Relaxed structures: Fm-3m BaO(100) on R-3m CaCN2(01-12)

4 cells of BaO(100) on 3 of CaCN2(01-12), with [001] along [01-1-1]; the film is strained by −0.3% and −2.5% in the plane and +1.2% along its normal. The learned potential PET-MAD placed the film on the substrate, for up to three pairs of terminations. DFT then relaxed up to 6 Å on each side of the interface, with the rest of the substrate held and the rest of the film rigid, and the same atoms of each slab alone.

The interface (28 Ba, 21 C, 21 Ca, 42 N and 28 O atoms), relaxed in r2SCAN+rVV10:
140
Lattice="0 5.3789 0 -11.0007 0 0 0 0 51.2" pbc="T T F"
N -9.166 1.681 6.727
N -5.499 1.681 6.727
N -1.832 1.681 6.727
C -9.165 0.521 7.091
C -5.498 0.521 7.091
C -1.831 0.521 7.091
Ca -10.997 3.148 7.169
Ca -7.33 3.148 7.169
Ca -3.663 3.148 7.169
N -9.164 4.724 7.482
N -5.497 4.724 7.482
N -1.83 4.724 7.482
N -7.334 2.965 9.569
N -3.667 2.965 9.569
N 0 2.965 9.569
C -7.334 1.831 10.029
C -3.667 1.831 10.029
C 0 1.831 10.029
Ca -9.166 4.524 9.988
Ca -5.499 4.524 9.988
Ca -1.832 4.524 9.988
N -7.333 0.696 10.491
N -3.666 0.696 10.491
N 0.001 0.696 10.491
N -9.167 4.2 12.449
N -5.5 4.2 12.449
N -1.833 4.2 12.449
Ca -7.334 0.379 12.933
Ca -3.667 0.379 12.933
Ca 0 0.379 12.933
C -9.167 3.069 12.933
C -5.5 3.069 12.933
C -1.833 3.069 12.933
N -9.167 1.938 13.417
N -5.5 1.938 13.417
N -1.833 1.938 13.417
N -7.334 0.071 15.368
N -3.667 0.071 15.368
N 0 0.071 15.368
Ca -9.167 1.629 15.852
Ca -5.5 1.629 15.852
Ca -1.833 1.629 15.852
C -7.334 4.319 15.852
C -3.667 4.319 15.852
C 0 4.319 15.852
N -7.334 3.188 16.337
N -3.667 3.188 16.337
N 0 3.188 16.337
N -9.167 1.321 18.288
N -5.5 1.321 18.288
N -1.833 1.321 18.288
C -9.167 0.19 18.772
C -5.5 0.19 18.772
C -1.833 0.19 18.772
Ca -7.334 2.879 18.772
Ca -3.667 2.879 18.772
Ca 0 2.879 18.772
N -9.167 4.438 19.256
N -5.5 4.438 19.256
N -1.833 4.438 19.256
N -7.332 2.627 21.207
N -3.667 2.551 21.249
N -0.001 2.627 21.207
C -7.315 1.469 21.605
C -0.018 1.469 21.605
Ca -9.167 4.169 21.624
C -3.667 1.422 21.745
Ca -5.456 4.127 21.739
Ca -1.877 4.127 21.739
N -7.301 0.312 22.01
N -0.032 0.312 22.011
N -3.666 0.3 22.236
N -9.165 4.069 24.078
N -5.601 3.949 24.277
N -1.732 3.947 24.277
Ca -10.985 0.219 24.363
Ca -7.347 0.222 24.362
C -9.166 2.877 24.384
N -9.167 1.705 24.722
C -5.571 2.77 24.651
C -1.761 2.768 24.65
Ca -3.666 0.053 24.919
N -5.521 1.605 25.013
N -1.81 1.603 25.013
O -3.669 5.283 27.211
Ba -9.162 2.744 27.602
Ba -3.652 2.69 27.602
Ba -6.407 0.079 27.747
O -9.175 0.037 27.803
Ba -0.916 0.08 27.751
O -6.475 2.844 27.982
O -0.911 2.846 27.987
Ba -9.159 0.048 30.449
O -6.341 0.075 30.4
O -0.978 0.076 30.405
O -3.667 2.698 30.366
Ba -3.66 0.031 30.512
O -9.167 2.723 30.512
Ba -6.436 2.753 30.502
Ba -0.887 2.753 30.506
O -9.162 0.054 33.291
Ba -6.412 0.054 33.291
O -3.662 0.054 33.291
Ba -0.912 0.054 33.291
Ba -9.162 2.743 33.291
O -6.412 2.743 33.291
Ba -3.662 2.743 33.291
O -0.912 2.743 33.291
Ba -9.162 0.054 36.083
O -6.412 0.054 36.083
Ba -3.662 0.054 36.083
O -0.912 0.054 36.083
O -9.162 2.743 36.083
Ba -6.412 2.743 36.083
O -3.662 2.743 36.083
Ba -0.912 2.743 36.083
O -9.162 0.054 38.875
Ba -6.412 0.054 38.875
O -3.662 0.054 38.875
Ba -0.912 0.054 38.875
Ba -9.162 2.743 38.875
O -6.412 2.743 38.875
Ba -3.662 2.743 38.875
O -0.912 2.743 38.875
Ba -9.159 0.055 41.68
O -6.423 0.054 41.742
Ba -3.659 0.055 41.68
O -0.922 0.054 41.742
O -9.173 2.744 41.742
Ba -6.409 2.745 41.68
O -3.672 2.744 41.742
Ba -0.909 2.745 41.68
O -9.166 0.043 44.291
O -3.665 0.043 44.291
O -6.415 2.732 44.291
O -0.915 2.732 44.291
Ba -6.413 0.05 44.447
Ba -0.912 0.05 44.447
Ba -9.163 2.74 44.447
Ba -3.662 2.74 44.447

The strained slab of Fm-3m BaO(100) alone (28 Ba and 28 O atoms), relaxed in r2SCAN+rVV10:
56
Lattice="0 5.3789 0 -11.0007 0 0 0 0 30.24" pbc="T T F"
Ba -6.41 0.054 6.764
Ba -0.909 0.054 6.764
Ba -9.16 2.743 6.764
Ba -3.66 2.743 6.764
O -9.161 0.051 6.914
O -3.66 0.051 6.914
O -6.41 2.741 6.914
O -0.91 2.741 6.914
O -6.411 0.054 9.437
O -0.911 0.054 9.437
O -9.161 2.743 9.437
O -3.661 2.743 9.437
Ba -9.159 0.054 9.526
Ba -3.659 0.054 9.526
Ba -6.409 2.744 9.526
Ba -0.909 2.744 9.526
O -9.158 0.056 12.328
Ba -6.408 0.056 12.328
O -3.658 0.056 12.328
Ba -0.907 0.056 12.328
Ba -9.158 2.745 12.328
O -6.408 2.745 12.328
Ba -3.658 2.745 12.328
O -0.907 2.745 12.328
Ba -9.158 0.056 15.12
O -6.408 0.056 15.12
Ba -3.658 0.056 15.12
O -0.907 0.056 15.12
O -9.158 2.745 15.12
Ba -6.408 2.745 15.12
O -3.658 2.745 15.12
Ba -0.907 2.745 15.12
O -9.158 0.056 17.912
Ba -6.408 0.056 17.912
O -3.658 0.056 17.912
Ba -0.907 0.056 17.912
Ba -9.158 2.745 17.912
O -6.408 2.745 17.912
Ba -3.658 2.745 17.912
O -0.907 2.745 17.912
Ba -9.155 0.057 20.716
Ba -3.655 0.057 20.716
Ba -6.405 2.747 20.716
Ba -0.904 2.747 20.716
O -6.418 0.056 20.779
O -0.918 0.056 20.779
O -9.168 2.746 20.779
O -3.668 2.746 20.779
O -9.161 0.045 23.328
O -3.661 0.045 23.328
O -6.411 2.734 23.328
O -0.911 2.734 23.328
Ba -6.408 0.052 23.483
Ba -0.908 0.052 23.483
Ba -9.158 2.742 23.483
Ba -3.658 2.742 23.483
